Relaxed crystal structures

PuPd3B2 (P6/mmm), relaxed in PBE:
{"group": "P6/mmm", "cell": {"a": 5.648, "c": 3.087}, "sites": [["Pu", "1a", 0, 0, 0], ["B", "2c", "1/3", "2/3", 0], ["Pd", "3g", 0.5, 0, 0.5]]}
